Relaxed point defects in Pb5Ti3Zr2O15 (Cmm2)

Each is one defect in a periodic cell, named by the atoms that it adds and removes. Nearby atoms may have rearranged, and its site needn't be the most stable one. Unless it was free, the lattice is the bulk crystal's, which may come from another functional.

One interstitial Pb atom (O60Pb21Ti12Zr8, charge +1, atomic moments summing to 0.7 μB), loosely relaxed in r2SCAN:
101
Lattice="-5.6129 0 -8.6532 5.6129 0 -8.6532 -2.8065 -14.0302 0" pbc="T T T"
O -1.339 -7.003 -15.803
O -1.427 -4.261 -15.814
O -1.341 -9.693 -15.629
Zr -2.741 -11.248 -15.415
Zr 0.064 -2.834 -15.417
O -2.729 -5.653 -13.679
O 0.07 -8.312 -13.55
O -2.769 -11.257 -13.432
O 0.096 -2.866 -13.435
Pb -2.763 -3.038 -13.17
Pb 0.02 -11.171 -13.082
Pb -2.726 -8.343 -13.085
Pb 0.053 -5.694 -13.034
Pb 0.034 -0.007 -12.974
O -4.135 -6.981 -11.634
O -1.454 -1.45 -11.574
O -4.201 -9.717 -11.495
O -1.301 -9.731 -11.468
O 1.398 -9.739 -11.468
O -1.362 -7.025 -11.491
O 1.45 -7.012 -11.469
O -4.101 -4.29 -11.505
O -1.42 -4.329 -11.472
Ti -2.937 -0.191 -11.484
O -4.24 -12.712 -11.386
O -1.305 -12.642 -11.439
O 1.504 -4.304 -11.418
Ti -5.538 -8.267 -11.288
O 1.424 -1.332 -11.293
Zr -2.751 -11.174 -11.153
Zr 0.018 -2.871 -11.15
Ti 2.914 -0.01 -11.204
Ti 0.044 -8.381 -11.091
Ti -2.774 -5.674 -11.092
Ti 2.838 -5.677 -11.058
O -3.26 -0.483 -9.712
O -5.452 -8.132 -9.479
O 0.201 -13.966 -9.389
O 0.083 -8.343 -9.31
O -2.818 -5.761 -9.323
O 2.856 -5.72 -9.279
O 2.872 -11.232 -9.154
O -5.522 -2.733 -9.172
O -2.754 -11.191 -9.128
O 0.007 -2.771 -9.126
Pb -4.603 -12.928 -8.995
Pb -6.013 -10.391 -9.01
Pb 0.723 -0.373 -8.975
Pb 0.021 -11.251 -8.665
Pb -2.777 -8.36 -8.714
Pb 2.642 -8.304 -8.709
Pb -5.541 -5.731 -8.746
Pb -0.02 -5.7 -8.705
Pb 2.939 -2.961 -8.689
Pb -2.829 -2.73 -8.744
Pb -5.563 -0.051 -8.728
O -1.398 -4.353 -7.176
O 1.5 -4.294 -7.167
O -1.303 -12.678 -7.114
O 1.378 -12.642 -7.095
O -1.296 -9.764 -7.125
O 1.39 -9.753 -7.112
O -4.236 -9.691 -7.116
O -4.184 -7.005 -7.126
O -1.37 -7.048 -7.136
O 1.428 -7.03 -7.133
O -4.111 -4.287 -7.134
O -4.125 -1.387 -7.101
O 4.217 -1.365 -7.098
O -6.936 -12.757 -7.025
O -1.498 -1.375 -7.028
O 1.534 -1.406 -7.024
Zr -2.806 -11.211 -6.781
Ti 2.854 -5.671 -6.794
Ti -2.778 -5.639 -6.77
Zr -0.015 -2.833 -6.836
Ti 0.093 -14.021 -6.681
Ti 0.008 -8.423 -6.714
Ti -5.56 -8.334 -6.661
O -4.249 -12.678 -6.507
Ti -2.831 -0.052 -6.466
O -2.755 -5.603 -4.991
O 0.115 -13.968 -4.916
O -0.004 -8.404 -4.931
O -0.12 -3.031 -4.866
O -2.651 -11.031 -4.804
O -2.919 -0.166 -4.719
Pb -2.87 -14.017 -4.582
Pb -0.005 -5.6 -4.512
Pb 0.013 -11.181 -4.406
Pb -2.788 -8.364 -4.422
Pb -2.747 -2.968 -4.417
O 1.411 -1.498 -3.276
O -1.37 -12.705 -2.955
O -4.206 -12.648 -2.993
O -1.378 -6.994 -2.904
O -1.38 -1.378 -2.863
O -1.426 -4.306 -2.768
O -1.26 -9.763 -2.728
Zr -2.783 -11.219 -2.532
Zr 0.027 -2.861 -2.513

O in place of one Zr atom (O61Pb20Ti12Zr7, charge +2), loosely relaxed in r2SCAN:
100
Lattice="-5.6129 0 -8.6532 5.6129 0 -8.6532 -2.8065 -14.0302 0" pbc="T T T"
O -1.57 -9.811 -15.95
O -1.43 -7.108 -15.91
O -1.458 -4.414 -15.77
Zr 0.003 -2.884 -15.435
O -2.485 -10.557 -15.15
O -2.367 -10.215 -13.842
O -0.014 -8.346 -13.709
O -2.936 -6.034 -13.729
O 0.04 -2.835 -13.447
Pb 0.022 -11.085 -13.192
Pb 0.009 -5.658 -13.089
Pb 0.029 -0.011 -13.122
Pb -2.802 -2.767 -13.012
Pb -3.037 -8.208 -12.904
O -1.393 -12.56 -11.738
O -4.191 -12.6 -11.631
O -1.524 -7.041 -11.631
O -4.213 -9.721 -11.52
O -1.424 -9.722 -11.545
O 1.311 -9.721 -11.522
O 1.345 -6.989 -11.523
O -4.18 -4.305 -11.471
O -1.449 -4.311 -11.484
O 1.468 -4.278 -11.456
O -1.426 -1.37 -11.524
O -4.25 -7.034 -11.431
O 1.439 -1.284 -11.405
Ti -5.581 -14.019 -11.172
Ti 0 -13.901 -11.229
Ti -0.065 -8.375 -11.182
Ti -2.818 -5.585 -11.068
Ti 2.799 -5.637 -11.098
Zr 0.034 -2.804 -11.134
Zr -2.773 -11.195 -10.991
Ti -5.685 -8.42 -10.997
O -5.474 -13.986 -9.401
O 0.016 -13.475 -9.438
O -0.204 -8.194 -9.437
O 2.456 -11.458 -9.328
O -2.763 -5.688 -9.309
O 2.812 -5.647 -9.319
O -5.678 -8.462 -9.244
O -2.756 -11.23 -9.071
O -5.701 -2.938 -9.097
O -0.034 -2.819 -9.142
Pb 2.64 -8.474 -8.857
Pb -2.741 -8.3 -8.785
Pb -5.649 -5.658 -8.752
Pb -0.018 -5.665 -8.812
Pb -0.079 -0.083 -8.754
Pb 2.866 -2.964 -8.699
Pb -2.771 -2.804 -8.705
Pb -8.229 -13.917 -8.583
Pb -5.697 -11.384 -8.627
Pb 0.566 -11.652 -8.325
O 0.974 -9.767 -7.577
O 1.408 -7.102 -7.363
O -6.773 -12.79 -7.169
O -4.169 -7.104 -7.154
O -1.362 -6.91 -7.201
O -1.451 -1.434 -7.221
O 1.347 -1.26 -7.162
O -4.09 -12.8 -7.073
O -1.077 -12.46 -7.068
O -4.472 -9.927 -7.092
O -4.199 -4.378 -7.145
O 1.473 -4.323 -7.121
O -1.505 -4.238 -7.105
O -4.142 -1.449 -7.102
O 1.5 -12.994 -6.979
O -1.597 -9.504 -6.997
O 4.021 -1.577 -7.043
Ti -0.089 -8.351 -6.862
Ti 2.798 -5.792 -6.872
Zr -2.774 -11.18 -6.847
Ti -5.561 -8.349 -6.827
Ti -2.797 -5.626 -6.752
Zr 0.022 -2.864 -6.794
Ti -2.744 -0.062 -6.676
Ti 2.818 -0.148 -6.621
O 0.285 -8.339 -5.085
O -2.814 -5.716 -4.977
O -2.777 -0.152 -4.888
O 2.749 -0.154 -4.857
O -2.758 -11.172 -4.846
O -0.023 -2.76 -4.798
Pb -0.029 -11.183 -4.405
Pb -2.868 -8.306 -4.441
Pb -0.047 -5.667 -4.379
Pb -2.791 -2.752 -4.38
Pb -0.005 -0.084 -4.439
O -4.269 -12.652 -3.08
O -1.327 -12.644 -2.868
O -1.32 -9.78 -2.837
O -1.415 -7.053 -2.82
O -1.452 -4.3 -2.807
O 1.47 -1.39 -2.753
Zr -2.84 -11.223 -2.651
O -1.469 -1.329 -2.731
Zr -0.02 -2.797 -2.421

O in place of one Zr atom (O61Pb20Ti12Zr7, charge +4), loosely relaxed in r2SCAN:
100
Lattice="-5.6129 0 -8.6532 5.6129 0 -8.6532 -2.8065 -14.0302 0" pbc="T T T"
Pb -2.506 -13.727 -16.811
O -1.535 -9.746 -15.972
O -1.377 -7.031 -15.899
O -1.498 -4.319 -15.762
Zr -0.046 -2.88 -15.449
O -2.553 -10.383 -15.172
O -2.359 -10.136 -13.853
O 0.033 -8.348 -13.698
O -2.953 -6.05 -13.735
O -0.066 -2.731 -13.456
Pb -0.052 -11.093 -13.208
Pb -0.027 -5.694 -13.083
Pb -2.837 -2.805 -13.005
Pb -0.088 -0.056 -13.022
Pb -3.047 -8.211 -12.89
O -1.411 -12.555 -11.777
O -1.544 -7.056 -11.643
O -4.181 -9.72 -11.495
O -1.392 -9.746 -11.533
O 1.327 -6.994 -11.527
O -4.187 -4.316 -11.49
O -1.461 -4.327 -11.47
O 1.461 -4.263 -11.479
O -4.247 -12.637 -11.434
O -4.274 -7.041 -11.434
O 1.389 -1.266 -11.394
Ti -0.008 -13.93 -11.305
O 1.351 -9.747 -11.347
O -1.506 -1.364 -11.332
Ti -5.711 -14.021 -11.112
Ti -0.064 -8.399 -11.146
Ti -2.838 -5.595 -11.061
Ti 2.781 -5.64 -11.127
Zr -0.007 -2.815 -11.115
Zr -2.767 -11.21 -10.966
Ti -5.683 -8.431 -10.98
O -0.084 -13.478 -9.468
O 2.591 -11.943 -9.356
O -0.259 -8.141 -9.418
O -6.094 -13.957 -9.337
O -2.795 -5.688 -9.299
O 2.821 -5.639 -9.348
O -5.671 -8.444 -9.222
O -5.591 -2.941 -9.119
O 0.047 -2.835 -9.131
O -2.598 -11.273 -9.046
Pb 2.738 -8.37 -8.928
Pb -2.738 -8.292 -8.77
Pb -0.036 -5.667 -8.828
Pb -5.623 -5.642 -8.761
Pb 2.805 -2.985 -8.769
Pb -2.845 -2.817 -8.73
Pb 0.103 -0.072 -8.735
Pb -5.681 -11.291 -8.584
Pb 0.454 -11.665 -8.482
O 0.994 -9.803 -7.828
O 1.453 -7.124 -7.406
O 4.207 -1.346 -7.332
O -1.344 -6.935 -7.161
O -1.473 -1.443 -7.23
O 1.437 -1.342 -7.174
O -4.058 -12.8 -7.083
O -4.408 -9.891 -7.109
O -4.163 -7.056 -7.147
O 1.454 -4.36 -7.127
O -4.169 -4.286 -7.094
O -1.497 -4.265 -7.128
O -4.204 -1.301 -7.13
O 1.496 -12.86 -6.994
O -6.693 -12.652 -6.96
O -1.087 -12.552 -7.032
O -1.528 -9.546 -6.988
Ti -0.04 -8.381 -6.945
Ti 2.784 -5.784 -6.867
Zr -2.744 -11.165 -6.818
Ti -5.547 -8.316 -6.817
Zr 0 -2.905 -6.815
Ti -2.788 -5.63 -6.739
Ti 2.827 -0.14 -6.654
Ti -2.632 -0.037 -6.626
O 0.426 -8.442 -5.186
O -2.801 -5.723 -4.964
O -2.708 -0.198 -4.863
O 2.874 -0.23 -4.901
O -2.751 -11.14 -4.82
O -0.062 -2.802 -4.823
Pb 0.007 -0.12 -4.474
Pb 0.018 -11.159 -4.403
Pb -2.891 -8.305 -4.431
Pb -0.046 -5.678 -4.399
Pb -2.795 -2.825 -4.39
O -4.292 -12.666 -3.114
O -1.344 -12.695 -3.041
O 1.426 -1.406 -2.864
O -1.272 -9.851 -2.78
O -1.426 -7.098 -2.822
O -1.458 -4.318 -2.83
Zr -2.84 -11.273 -2.683
O -1.504 -1.353 -2.702
Zr -0.043 -2.816 -2.434

O in place of one Zr atom (O61Pb20Ti12Zr7, charge -2, atomic moments summing to 1.7 μB), loosely relaxed in r2SCAN:
100
Lattice="-5.6129 0 -8.6532 5.6129 0 -8.6532 -2.8065 -14.0302 0" pbc="T T T"
Pb -2.789 -13.777 -17.236
O -1.299 -9.629 -15.808
O -1.386 -6.975 -15.819
O -1.457 -4.296 -15.827
Zr -0.005 -2.832 -15.493
O -3.349 -11.156 -14.43
O -2.821 -5.692 -13.679
O 0.003 -8.294 -13.589
O -2.497 -11.295 -13.537
O 0.006 -2.807 -13.491
Pb 0.111 -11.237 -13.066
Pb -2.807 -8.271 -13.126
Pb 0.012 -5.685 -13.097
Pb -2.817 -2.793 -13.076
Pb 0.037 -0.1 -13.081
O -4.214 -12.626 -11.591
O -4.222 -9.784 -11.589
O -4.194 -7.016 -11.571
O -1.429 -7.001 -11.582
O -1.381 -12.639 -11.527
O -1.38 -9.771 -11.54
O 1.331 -9.748 -11.506
O 1.397 -6.997 -11.528
O -4.171 -4.285 -11.504
O -1.469 -4.279 -11.507
O 1.466 -4.286 -11.493
O -1.424 -1.37 -11.545
O 1.424 -1.372 -11.528
Ti -5.577 -8.39 -11.163
Ti -0.037 -8.378 -11.171
Ti -5.574 -14.027 -11.143
Ti 2.812 -5.658 -11.079
Ti -2.821 -5.634 -11.128
Zr 0.002 -2.861 -11.137
Ti 2.785 0 -11.119
Zr -2.8 -11.2 -10.984
O -5.53 -8.321 -9.41
O -0.09 -8.258 -9.419
O -2.814 -5.721 -9.371
O 2.74 -0.057 -9.37
O -2.716 -0.049 -9.391
O 2.804 -5.659 -9.326
O 2.812 -11.265 -9.248
O -0.017 -2.783 -9.168
O -2.833 -11.218 -9.067
O -5.622 -2.843 -9.144
Pb 0.024 -5.747 -8.775
Pb -2.832 -8.331 -8.719
Pb -5.654 -5.713 -8.745
Pb 2.821 -2.761 -8.72
Pb -2.828 -2.719 -8.726
Pb -0.011 -0.007 -8.684
Pb 0.296 -11.223 -8.566
Pb 2.813 -8.559 -8.583
Pb -5.968 -11.207 -8.508
O 1.239 -9.582 -7.274
O 1.277 -12.805 -7.223
O -4.204 -7.003 -7.219
O -1.427 -6.979 -7.241
O 1.359 -6.942 -7.185
O -4.174 -4.306 -7.178
O -1.476 -4.277 -7.172
O 1.484 -4.246 -7.17
O -1.444 -1.393 -7.19
O 1.404 -1.371 -7.188
O -6.902 -12.783 -7.146
O -1.379 -12.688 -7.092
O -4.249 -9.709 -7.052
O -1.397 -9.688 -7.085
O -4.111 -1.434 -7.12
O 4.093 -1.447 -7.111
O -4.21 -12.727 -7.047
Zr -2.81 -11.193 -6.847
Ti -0.045 -8.352 -6.754
Ti -2.824 -5.629 -6.813
Ti 2.8 -5.648 -6.806
Zr -0.007 -2.866 -6.827
Ti -5.608 -8.378 -6.724
Ti -2.789 -0.007 -6.695
Ti 2.775 -0.017 -6.727
O -0.015 -8.292 -4.966
O -2.811 -5.709 -5.037
O -2.8 -0.043 -4.911
O 2.774 -0.041 -4.943
O -2.801 -11.234 -4.826
O -0.008 -2.78 -4.835
Pb -0.106 -11.236 -4.388
Pb -2.804 -8.288 -4.443
Pb -0.017 -5.674 -4.425
Pb -2.796 -2.815 -4.396
Pb 0.013 -0.038 -4.425
O -4.268 -12.661 -2.858
O -1.334 -12.655 -2.867
O -1.324 -9.759 -2.866
O -1.394 -7.01 -2.868
O -1.458 -4.285 -2.839
O -1.463 -1.382 -2.836
O 1.468 -1.379 -2.838
Zr -2.812 -11.19 -2.559
Zr -0.002 -2.821 -2.455

O in place of one Zr atom (O61Pb20Ti12Zr7, charge -4), loosely relaxed in r2SCAN:
100
Lattice="-5.6129 0 -8.6532 5.6129 0 -8.6532 -2.8065 -14.0302 0" pbc="T T T"
O -1.461 -4.278 -15.866
O -1.294 -9.605 -15.829
O -1.374 -6.958 -15.811
Zr 0 -2.832 -15.492
O -3.316 -10.74 -14.096
O -2.823 -5.593 -13.696
O 0.033 -8.34 -13.593
O 0.021 -2.897 -13.504
Pb -2.924 -8.532 -13.305
Pb -2.733 -13.925 -13.158
O -2.483 -11.551 -13.194
Pb -0.071 -11.212 -13.105
Pb -0.018 -5.673 -13.083
Pb -2.799 -2.837 -13.07
O -4.21 -9.753 -11.552
O -4.215 -7.006 -11.571
O -4.305 -12.618 -11.496
O -1.353 -9.768 -11.463
O 1.361 -9.706 -11.485
O -1.373 -6.968 -11.54
O 1.421 -7.002 -11.545
O -4.174 -4.305 -11.517
O -1.484 -4.268 -11.511
O 1.448 -4.304 -11.491
O -1.437 -1.37 -11.538
O 1.491 -1.429 -11.519
O -1.423 -12.741 -11.366
Ti -5.589 -8.393 -11.163
Ti -0.048 -8.377 -11.155
Ti -2.808 -5.698 -11.16
Zr -0.008 -2.816 -11.171
Ti 2.809 -5.659 -11.103
Ti -2.792 0.001 -11.136
Ti 2.812 -0.008 -11.099
Zr -2.806 -11.212 -10.998
O -5.535 -8.306 -9.404
O -0.077 -8.235 -9.392
O -2.822 -5.753 -9.392
O -2.75 -0.113 -9.369
O 2.774 -11.279 -9.286
O 2.814 -5.682 -9.348
O 2.811 -0.116 -9.338
O -5.613 -2.829 -9.163
O -0.036 -2.779 -9.188
O -2.839 -11.233 -9.044
Pb -5.63 -5.701 -8.755
Pb 0.017 -5.729 -8.793
Pb -2.809 -2.671 -8.761
Pb -2.814 -14.004 -8.687
Pb -2.846 -8.342 -8.733
Pb 2.824 -2.727 -8.735
Pb 2.798 -13.75 -8.603
Pb 0.395 -11.224 -8.601
Pb 2.819 -8.525 -8.622
Pb -6.001 -11.197 -8.527
O 1.24 -9.567 -7.313
O -6.922 -12.785 -7.158
O 1.266 -12.782 -7.173
O -4.19 -7.011 -7.22
O -1.415 -6.967 -7.232
O 1.387 -6.944 -7.191
O -4.186 -4.323 -7.205
O -1.482 -4.273 -7.195
O 1.466 -4.253 -7.214
O -1.44 -1.379 -7.172
O 1.422 -1.389 -7.193
O -4.247 -12.706 -7.08
O -1.416 -12.724 -7.087
O -4.258 -9.716 -7.082
O -1.405 -9.687 -7.061
O -4.108 -1.442 -7.114
O 4.11 -1.441 -7.093
Zr -2.811 -11.198 -6.845
Ti -0.048 -8.358 -6.799
Ti -2.819 -5.622 -6.815
Ti 2.806 -5.629 -6.813
Zr -0.008 -2.855 -6.839
Ti -5.608 -14.026 -6.706
Ti -5.598 -8.371 -6.731
Ti 2.781 -0.011 -6.725
O 0.089 -8.344 -4.997
O -2.823 -5.673 -5.043
O -5.684 -14.02 -4.916
O -0.046 -14.025 -4.934
O 0.008 -2.836 -4.855
O -2.846 -11.251 -4.833
Pb 0.163 -11.226 -4.559
Pb -2.852 -8.319 -4.407
Pb 0.025 -5.684 -4.425
Pb -2.818 -2.813 -4.395
Pb 0.051 -0.006 -4.404
O -1.388 -7.002 -2.898
O -1.468 -4.278 -2.852
O -1.427 -1.375 -2.875
O 1.481 -1.43 -2.871
O -1.441 -12.77 -2.801
O -4.312 -12.65 -2.845
O -1.333 -9.733 -2.838
Zr -2.791 -11.195 -2.64
Zr 0.006 -2.831 -2.483

O in place of one Zr atom (O61Pb20Ti12Zr7, charge +3, atomic moments summing to 0.9 μB), loosely relaxed in r2SCAN:
100
Lattice="-5.6129 0 -8.6532 5.6129 0 -8.6532 -2.8065 -14.0302 0" pbc="T T T"
O -1.615 -9.843 -15.919
O -1.427 -7.136 -15.944
O -1.451 -4.439 -15.751
Zr 0.007 -2.887 -15.427
O -2.537 -10.541 -15.203
O -2.507 -10.24 -13.882
O -2.93 -6.168 -13.752
O -0.028 -8.315 -13.708
O 0.034 -2.831 -13.435
Pb 0.012 -11.112 -13.22
Pb 0.002 -5.645 -13.089
Pb 0.03 -0.009 -13.123
Pb -2.793 -2.752 -13.009
Pb -3.04 -8.201 -12.804
O -1.382 -12.538 -11.728
O -4.199 -12.577 -11.611
O -4.197 -9.691 -11.553
O -1.483 -9.669 -11.626
O -1.553 -7.033 -11.616
O 1.279 -9.735 -11.531
O 1.334 -6.993 -11.518
O -4.181 -4.3 -11.463
O -1.452 -4.312 -11.463
O 1.473 -4.274 -11.457
O -1.425 -1.364 -11.51
O -4.266 -7.011 -11.39
O 1.435 -1.277 -11.404
Ti -5.584 -14.019 -11.163
Ti 0.009 -13.915 -11.234
Ti -0.057 -8.374 -11.198
Ti 2.801 -5.625 -11.104
Zr 0.038 -2.805 -11.121
Zr -2.77 -11.196 -11.006
Ti -5.707 -8.404 -10.985
Ti -2.828 -5.557 -11.018
O -5.485 -13.977 -9.39
O 0.023 -13.503 -9.441
O 2.454 -11.465 -9.35
O -0.197 -8.224 -9.448
O -2.766 -5.671 -9.262
O 2.819 -5.67 -9.325
O -5.692 -8.472 -9.238
O -2.729 -11.19 -9.082
O -5.709 -2.947 -9.091
O -0.015 -2.822 -9.13
Pb 2.623 -8.429 -8.939
Pb -2.728 -8.3 -8.761
Pb -5.637 -5.636 -8.761
Pb -0.025 -5.65 -8.811
Pb -5.658 -11.44 -8.652
Pb 2.866 -2.963 -8.686
Pb -2.766 -2.785 -8.693
Pb -0.045 -0.089 -8.737
Pb -8.236 -13.918 -8.569
Pb 0.549 -11.67 -8.342
O 0.992 -9.766 -7.595
O 1.413 -7.109 -7.425
O -6.769 -12.772 -7.165
O -1.336 -6.911 -7.17
O -1.446 -1.435 -7.207
O 1.358 -1.269 -7.154
O -4.092 -12.793 -7.089
O -1.1 -12.475 -7.08
O -4.488 -9.919 -7.091
O -4.156 -7.1 -7.132
O -4.198 -4.376 -7.128
O 1.472 -4.356 -7.097
O -1.498 -4.234 -7.093
O -4.14 -1.447 -7.091
O 1.503 -12.996 -6.971
O -1.575 -9.494 -6.954
O 4.023 -1.58 -7.046
Ti -0.048 -8.349 -6.859
Ti 2.803 -5.822 -6.893
Zr -2.775 -11.174 -6.849
Ti -5.549 -8.324 -6.827
Zr 0.031 -2.871 -6.783
Ti -2.786 -5.617 -6.745
Ti -2.745 -0.063 -6.677
Ti 2.828 -0.145 -6.615
O 0.459 -8.343 -5.109
O -2.811 -5.715 -4.967
O -2.779 -11.177 -4.854
O -2.786 -0.135 -4.892
O -0.021 -2.778 -4.789
O 2.763 -0.14 -4.85
Pb -2.902 -8.289 -4.463
Pb -0.024 -11.19 -4.43
Pb -0.04 -5.645 -4.374
Pb -2.789 -2.761 -4.39
Pb 0.003 -0.071 -4.448
O -4.275 -12.651 -3.097
O -1.334 -12.65 -2.873
O -1.31 -9.784 -2.847
O -1.427 -7.063 -2.829
O -1.444 -4.306 -2.81
O 1.474 -1.39 -2.751
Zr -2.838 -11.229 -2.662
O -1.472 -1.33 -2.728
Zr -0.02 -2.79 -2.418

O in place of one Zr atom (O61Pb20Ti12Zr7, charge +1, atomic moments summing to 0.9 μB), loosely relaxed in r2SCAN:
100
Lattice="-5.6129 0 -8.6532 5.6129 0 -8.6532 -2.8065 -14.0302 0" pbc="T T T"
O -1.439 -7.124 -15.858
O -1.658 -9.869 -15.8
O -1.439 -4.4 -15.829
Zr 0.013 -2.874 -15.445
O -2.506 -10.817 -15.207
O -2.478 -10.791 -13.887
O -0.042 -8.36 -13.681
O -2.846 -5.73 -13.683
O 0.044 -2.844 -13.456
Pb 0.035 -11.075 -13.174
Pb -2.775 -14.004 -13.127
Pb -2.871 -8.25 -13.096
Pb 0.011 -5.642 -13.052
Pb -2.79 -2.841 -13.019
O -1.386 -12.569 -11.709
O -4.175 -12.612 -11.649
O -1.446 -6.997 -11.574
O -4.247 -9.765 -11.505
O -1.387 -9.741 -11.521
O 1.324 -9.713 -11.533
O -4.236 -7.023 -11.467
O 1.381 -6.991 -11.52
O -4.169 -4.28 -11.47
O -1.455 -4.279 -11.477
O 1.472 -4.274 -11.451
O -1.417 -1.363 -11.542
O 1.451 -1.286 -11.401
Ti -5.574 -14.018 -11.191
Ti 0.004 -13.895 -11.217
Ti -0.049 -8.364 -11.167
Ti 2.804 -5.652 -11.094
Ti -2.82 -5.627 -11.098
Zr 0.034 -2.8 -11.136
Zr -2.786 -11.174 -11.006
Ti -5.619 -8.406 -11.021
O -5.448 -13.979 -9.421
O 0.036 -13.478 -9.428
O -0.117 -8.215 -9.407
O 2.447 -11.414 -9.327
O -5.645 -8.431 -9.257
O -2.786 -5.695 -9.332
O 2.802 -5.689 -9.318
O -2.832 -11.247 -9.084
O -5.687 -2.907 -9.111
O -0.034 -2.805 -9.147
Pb 2.6 -8.428 -8.776
Pb -2.768 -8.269 -8.821
Pb -5.67 -5.675 -8.762
Pb -0.012 -5.669 -8.812
Pb -0.084 -0.067 -8.771
Pb -5.692 -11.37 -8.654
Pb 2.872 -2.954 -8.719
Pb -2.771 -2.818 -8.732
Pb -8.235 -13.929 -8.596
Pb 0.563 -11.628 -8.297
O 0.988 -9.767 -7.423
O -6.752 -12.801 -7.22
O 1.387 -7.073 -7.235
O -1.401 -6.9 -7.248
O -4.195 -4.368 -7.163
O 1.479 -4.285 -7.152
O -1.466 -1.442 -7.234
O 1.336 -1.242 -7.167
O -4.078 -12.816 -7.071
O -1.094 -12.448 -7.086
O -4.519 -9.937 -7.093
O -1.648 -9.503 -7.101
O -4.171 -7.102 -7.128
O -1.495 -4.236 -7.132
O 4.01 -1.584 -7.058
O -4.143 -1.443 -7.118
O 1.512 -13.017 -6.991
Zr -2.795 -11.174 -6.853
Ti -5.552 -8.328 -6.794
Ti -0.156 -8.336 -6.818
Ti 2.794 -5.721 -6.802
Ti -2.796 -5.608 -6.752
Zr 0.018 -2.848 -6.801
Ti -2.736 -0.067 -6.685
Ti 2.818 -0.143 -6.628
O -0.045 -8.338 -5.048
O -2.782 -5.689 -4.983
O -2.752 -11.157 -4.854
O -2.78 -0.134 -4.901
O 2.744 -0.11 -4.871
O -0.035 -2.75 -4.81
Pb -0.012 -11.15 -4.407
Pb -2.771 -8.301 -4.435
Pb -0.024 -5.684 -4.359
Pb -2.778 -2.76 -4.363
Pb 0.011 -0.067 -4.433
O -4.258 -12.646 -3.074
O -1.321 -12.627 -2.847
O -1.333 -9.751 -2.815
O -1.4 -7.032 -2.815
O -1.449 -4.29 -2.796
O 1.467 -1.37 -2.766
O -1.467 -1.322 -2.734
Zr -2.829 -11.198 -2.648
Zr -0.009 -2.797 -2.436

O in place of one Zr atom (O61Pb20Ti12Zr7, charge +5, atomic moments summing to 0.9 μB), loosely relaxed in r2SCAN:
100
Lattice="-5.6129 0 -8.6532 5.6129 0 -8.6532 -2.8065 -14.0302 0" pbc="T T T"
Pb -2.512 -13.716 -16.81
O -1.598 -9.786 -15.949
O -1.387 -7.073 -15.93
O -1.486 -4.353 -15.749
Zr -0.048 -2.888 -15.446
O -2.545 -10.455 -15.243
O -2.482 -10.21 -13.92
O -2.94 -6.148 -13.756
O 0.015 -8.325 -13.705
O -0.055 -2.719 -13.452
Pb -0.05 -11.113 -13.216
Pb -0.045 -5.683 -13.086
Pb -2.834 -2.788 -12.991
Pb -0.073 -0.06 -13.017
Pb -3.042 -8.212 -12.81
O -1.402 -12.531 -11.76
O -1.463 -9.691 -11.623
O -1.557 -7.043 -11.63
O -4.18 -9.705 -11.533
O 1.319 -7.004 -11.526
O -4.183 -4.309 -11.475
O -1.462 -4.324 -11.452
O 1.461 -4.261 -11.474
O -4.26 -12.61 -11.423
O 1.305 -9.772 -11.351
O -4.284 -7.022 -11.397
O 1.388 -1.254 -11.383
Ti 0.001 -13.931 -11.299
O -1.502 -1.352 -11.331
Ti -0.059 -8.398 -11.165
Ti -5.709 -14.019 -11.113
Ti 2.781 -5.629 -11.145
Zr -0.005 -2.807 -11.114
Zr -2.771 -11.219 -10.975
Ti -5.697 -8.422 -10.976
Ti -2.843 -5.577 -11.023
O -0.07 -13.475 -9.46
O 2.594 -11.948 -9.363
O -0.248 -8.169 -9.432
O 2.823 -5.678 -9.359
O -6.062 -13.942 -9.333
O -2.794 -5.671 -9.26
O -5.683 -8.452 -9.221
O -2.596 -11.224 -9.051
O -5.6 -2.954 -9.111
O 0.044 -2.837 -9.124
Pb 2.705 -8.312 -9.013
Pb -2.721 -8.293 -8.759
Pb -0.037 -5.659 -8.816
Pb -5.614 -5.628 -8.768
Pb 2.826 -2.964 -8.752
Pb -2.832 -2.805 -8.718
Pb 0.1 -0.097 -8.745
Pb -5.613 -11.348 -8.633
Pb 0.463 -11.664 -8.46
O 1.028 -9.803 -7.807
O 1.453 -7.127 -7.443
O 4.188 -1.367 -7.319
O -1.475 -1.443 -7.21
O 1.436 -1.339 -7.172
O -4.064 -12.791 -7.113
O -4.434 -9.891 -7.102
O -4.153 -7.051 -7.128
O -1.322 -6.943 -7.14
O 1.46 -4.375 -7.113
O -4.152 -4.276 -7.074
O -1.483 -4.267 -7.116
O -4.218 -1.287 -7.134
O 1.502 -12.864 -6.979
O -6.684 -12.629 -6.977
O -1.096 -12.547 -7.027
O -1.506 -9.544 -6.952
Ti -0.009 -8.379 -6.935
Ti 2.786 -5.808 -6.881
Zr -2.745 -11.159 -6.82
Ti -5.528 -8.296 -6.826
Zr 0.012 -2.907 -6.802
Ti -2.775 -5.62 -6.73
Ti 2.831 -0.135 -6.652
Ti -2.636 -0.033 -6.626
O 0.53 -8.424 -5.188
O -2.796 -5.72 -4.951
O -2.729 -0.186 -4.866
O 2.87 -0.227 -4.899
O -2.774 -11.141 -4.826
O -0.052 -2.809 -4.809
Pb -2.904 -8.291 -4.459
Pb 0.015 -0.107 -4.47
Pb 0.011 -11.178 -4.413
Pb -0.033 -5.666 -4.391
Pb -2.8 -2.826 -4.395
O -4.296 -12.659 -3.129
O -1.351 -12.695 -3.041
O 1.426 -1.401 -2.851
O -1.28 -9.846 -2.789
O -1.438 -7.107 -2.828
O -1.453 -4.32 -2.823
Zr -2.838 -11.276 -2.685
O -1.509 -1.347 -2.694
Zr -0.046 -2.807 -2.427
